Relaxed structures: F-43m InAs(110) on Fm-3m PbTe(100)

5 cells of InAs(110) on 6 of PbTe(100), with [1-11] along [01-3]; the film is strained by +1.4% and −4.4% in the plane and +0.6% along its normal. The learned potential PET-MAD placed the film on the substrate, for up to three pairs of terminations. DFT then relaxed up to 6 Å on each side of the interface, with the rest of the substrate held and the rest of the film rigid, and the same atoms of each slab alone.

The interface (55 As, 55 In, 42 Pb and 42 Te atoms), relaxed in r2SCAN+rVV10:
194
Lattice="4.6017 9.2034 0 -9.2034 9.2034 0 0 0 57.6" pbc="T T F"
Te -2.306 6.905 6.521
Te 2.296 6.905 6.521
Te -6.907 11.506 6.521
Te -2.306 11.506 6.521
Te 2.296 11.506 6.521
Te -2.306 16.108 6.521
Pb -0.006 0.011 6.671
Pb -4.607 4.613 6.671
Pb -0.006 4.613 6.671
Pb -4.607 9.214 6.671
Pb -0.006 9.214 6.671
Pb -4.607 13.816 6.671
Pb -2.298 2.302 9.643
Pb -6.9 6.903 9.643
Pb -2.298 6.903 9.643
Pb 2.304 6.903 9.643
Pb -6.9 11.505 9.643
Pb -2.298 11.505 9.643
Te 0 4.597 9.743
Te -4.602 9.199 9.743
Te 0 9.199 9.743
Te -4.602 13.801 9.743
Te 0 13.801 9.743
Te -4.602 18.402 9.743
Pb 0 0 13.036
Te -2.301 2.301 13.036
Pb -4.602 4.602 13.036
Pb 0 4.602 13.036
Te -6.902 6.903 13.036
Te -2.301 6.902 13.036
Te 2.301 6.902 13.036
Pb -4.602 9.203 13.036
Pb 0 9.203 13.036
Te -6.902 11.504 13.036
Te -2.301 11.504 13.036
Pb -4.602 13.805 13.036
Te 0 0 16.29
Pb -2.301 2.301 16.29
Te -4.602 4.602 16.29
Te 0 4.602 16.29
Pb -6.902 6.902 16.29
Pb -2.301 6.902 16.29
Pb 2.301 6.902 16.29
Te -4.602 9.203 16.29
Te 0 9.203 16.29
Pb -6.902 11.504 16.29
Pb -2.301 11.504 16.29
Te -4.602 13.805 16.29
Pb 0 0 19.544
Te -2.301 2.301 19.544
Pb -4.602 4.602 19.544
Pb 0 4.602 19.544
Te -6.902 6.902 19.544
Te -2.301 6.902 19.544
Te 2.301 6.902 19.544
Pb -4.602 9.203 19.544
Pb 0 9.203 19.544
Te -6.902 11.504 19.544
Te -2.301 11.504 19.544
Pb -4.602 13.805 19.544
Pb 2.206 6.893 22.724
Pb -2.308 2.361 22.817
Te 0.023 4.575 22.816
Pb -2.2 6.857 22.782
Pb -6.907 6.964 22.828
Te -0.033 9.213 22.759
Te 4.524 9.216 22.801
Pb -6.897 11.501 22.816
Te -4.572 9.163 22.872
Te -4.635 13.833 22.86
Te -0.064 13.839 22.867
Pb -2.37 11.504 22.958
Pb -4.491 4.599 25.941
Te -6.933 7.008 25.902
Pb -9.127 9.26 25.877
Te -6.793 11.344 25.903
Te 2.205 11.567 25.865
Pb -0.015 9.372 26.012
Pb -4.472 13.958 26.024
Te -2.075 6.67 26.051
Pb -4.311 8.901 26.131
Te -2.389 11.507 26.212
Te 2.298 6.941 26.629
Pb 0.533 4.252 26.951
As -1.233 1.597 28.909
As -4.26 7.359 28.989
As -0.35 9.143 28.99
As -3.293 14.626 28.976
In -1.702 6.941 29.142
In 2.163 8.449 29.174
As -6.857 12.702 29.177
In -4.315 12.37 29.624
In -0.801 14.315 29.56
In -8.059 10.507 29.791
As -0.907 5.294 31.136
In -1.887 2.853 31.151
In 1.658 4.805 31.343
In -0.981 10.25 31.266
As 0.135 12.616 31.295
In -3.872 15.72 31.322
As 2.817 7.123 31.35
In -4.701 8.353 31.367
As -3.56 10.697 31.423
As -7.247 8.817 31.524
In -1.471 6.533 33.431
As -1.345 1.625 33.453
As -4.024 7.052 33.53
In 2.169 8.459 33.514
As -0.394 8.924 33.476
In -4.297 12.111 33.534
As -6.855 12.629 33.49
In -0.57 13.919 33.495
As -3.131 14.434 33.498
In -8.007 10.291 33.568
In -1.969 2.892 35.661
In 1.712 4.733 35.661
As -0.844 5.241 35.661
As 2.838 7.081 35.661
In -4.73 8.414 35.661
As -7.286 8.922 35.661
In -1.049 10.255 35.661
As -3.605 10.763 35.661
As 0.077 12.603 35.661
In -3.81 15.777 35.661
As -1.304 1.56 37.827
In -1.509 6.574 37.827
As -4.065 7.081 37.827
In 2.172 8.414 37.827
As -0.383 8.922 37.827
In -7.951 10.255 37.827
In -4.27 12.096 37.827
As -6.826 12.604 37.827
In -0.589 13.936 37.827
As -3.144 14.444 37.827
In -1.969 2.892 39.993
In 1.712 4.733 39.993
As -0.844 5.241 39.993
As 2.838 7.081 39.993
In -4.73 8.414 39.993
As -7.286 8.922 39.993
In -1.049 10.255 39.993
As -3.605 10.763 39.993
As 0.077 12.603 39.993
In -3.81 15.777 39.993
As -1.304 1.56 42.159
In -1.509 6.574 42.159
As -4.065 7.081 42.159
In 2.172 8.414 42.159
As -0.383 8.922 42.159
In -7.951 10.255 42.159
In -4.27 12.096 42.159
As -6.826 12.604 42.159
In -0.589 13.936 42.159
As -3.144 14.444 42.159
In -1.969 2.892 44.325
In 1.712 4.733 44.325
As -0.844 5.241 44.325
As 2.838 7.081 44.325
In -4.73 8.414 44.325
As -7.286 8.922 44.325
In -1.049 10.255 44.325
As -3.605 10.763 44.325
As 0.077 12.603 44.325
In -3.81 15.777 44.325
As -1.315 1.594 46.518
In -1.517 6.6 46.45
As -4.076 7.116 46.518
In 2.164 8.441 46.45
As -0.395 8.956 46.518
In -7.96 10.281 46.45
In -4.278 12.122 46.45
As -6.837 12.638 46.518
In -0.597 13.963 46.45
As -3.156 14.478 46.518
As -0.835 5.239 48.613
As 2.847 7.08 48.613
As -7.277 8.921 48.613
As -3.596 10.761 48.613
As 0.086 12.602 48.613
In -1.959 2.889 48.75
In 1.723 4.73 48.75
In -4.72 8.411 48.75
In -1.038 10.252 48.75
In -3.799 15.774 48.75
In -1.707 6.978 50.319
In 1.974 8.819 50.319
In -8.149 10.66 50.319
In -4.468 12.5 50.319
In -0.787 14.341 50.319
As -1.392 1.747 51.082
As -4.153 7.269 51.082
As -0.472 9.11 51.082
As -6.914 12.791 51.082
As -3.233 14.632 51.082

The strained slab of F-43m InAs(110) alone (55 As and 55 In atoms), relaxed in r2SCAN+rVV10:
110
Lattice="4.6017 9.2034 0 -9.2034 9.2034 0 0 0 35.84" pbc="T T F"
As -1.423 1.765 6.834
As -4.184 7.288 6.834
As -0.503 9.129 6.832
As -6.949 12.809 6.835
As -3.265 14.652 6.832
In -1.738 6.996 7.594
In 1.943 8.837 7.593
In -8.181 10.677 7.591
In -4.503 12.521 7.598
In -0.819 14.36 7.595
In -1.991 2.909 9.163
In 1.69 4.751 9.163
In -4.753 8.431 9.163
In -1.07 10.271 9.162
In -3.832 15.794 9.163
As -0.868 5.26 9.301
As 2.814 7.102 9.301
As -7.311 8.941 9.3
As -3.628 10.781 9.303
As 0.052 12.622 9.302
As -1.349 1.613 11.396
As -4.109 7.136 11.397
As -0.428 8.976 11.397
As -6.871 12.658 11.396
As -3.189 14.498 11.397
In -1.55 6.619 11.461
In 2.132 8.46 11.461
In -7.992 10.3 11.461
In -4.311 12.142 11.461
In -0.629 13.982 11.461
In -2.003 2.914 13.587
In 1.678 4.755 13.587
As -0.877 5.263 13.587
As 2.804 7.103 13.587
In -4.764 8.436 13.587
As -7.32 8.944 13.587
In -1.083 10.277 13.587
As -3.639 10.785 13.587
As 0.043 12.626 13.587
In -3.844 15.799 13.587
As -1.338 1.582 15.753
In -1.543 6.596 15.753
As -4.099 7.104 15.753
In 2.138 8.436 15.753
As -0.417 8.944 15.753
In -7.985 10.277 15.753
In -4.304 12.118 15.753
As -6.86 12.626 15.753
In -0.623 13.958 15.753
As -3.178 14.466 15.753
In -2.003 2.914 17.919
In 1.678 4.755 17.919
As -0.877 5.263 17.919
As 2.804 7.103 17.919
In -4.764 8.436 17.919
As -7.32 8.944 17.919
In -1.083 10.277 17.919
As -3.639 10.785 17.919
As 0.043 12.626 17.919
In -3.844 15.799 17.919
As -1.338 1.582 20.086
In -1.543 6.596 20.085
As -4.099 7.104 20.086
In 2.138 8.436 20.085
As -0.417 8.944 20.086
In -7.985 10.277 20.085
In -4.304 12.118 20.085
As -6.86 12.626 20.086
In -0.623 13.958 20.085
As -3.178 14.466 20.086
In -2.003 2.914 22.252
In 1.678 4.755 22.252
As -0.877 5.263 22.252
As 2.804 7.103 22.252
In -4.764 8.436 22.252
As -7.32 8.944 22.252
In -1.083 10.277 22.252
As -3.639 10.785 22.252
As 0.043 12.626 22.252
In -3.844 15.799 22.252
As -1.349 1.616 24.444
In -1.551 6.622 24.377
As -4.11 7.138 24.444
In 2.13 8.463 24.377
As -0.429 8.978 24.444
In -7.993 10.303 24.377
In -4.312 12.144 24.377
As -6.871 12.66 24.444
In -0.631 13.985 24.377
As -3.19 14.5 24.444
As -0.869 5.261 26.54
As 2.813 7.102 26.54
As -7.311 8.943 26.54
As -3.63 10.783 26.54
As 0.052 12.624 26.54
In -1.993 2.911 26.676
In 1.689 4.752 26.676
In -4.754 8.433 26.676
In -1.072 10.274 26.676
In -3.833 15.796 26.676
In -1.741 7 28.246
In 1.94 8.841 28.246
In -8.183 10.682 28.246
In -4.502 12.522 28.246
In -0.821 14.363 28.246
As -1.426 1.77 29.008
As -4.187 7.292 29.008
As -0.506 9.132 29.008
As -6.948 12.813 29.008
As -3.267 14.654 29.008
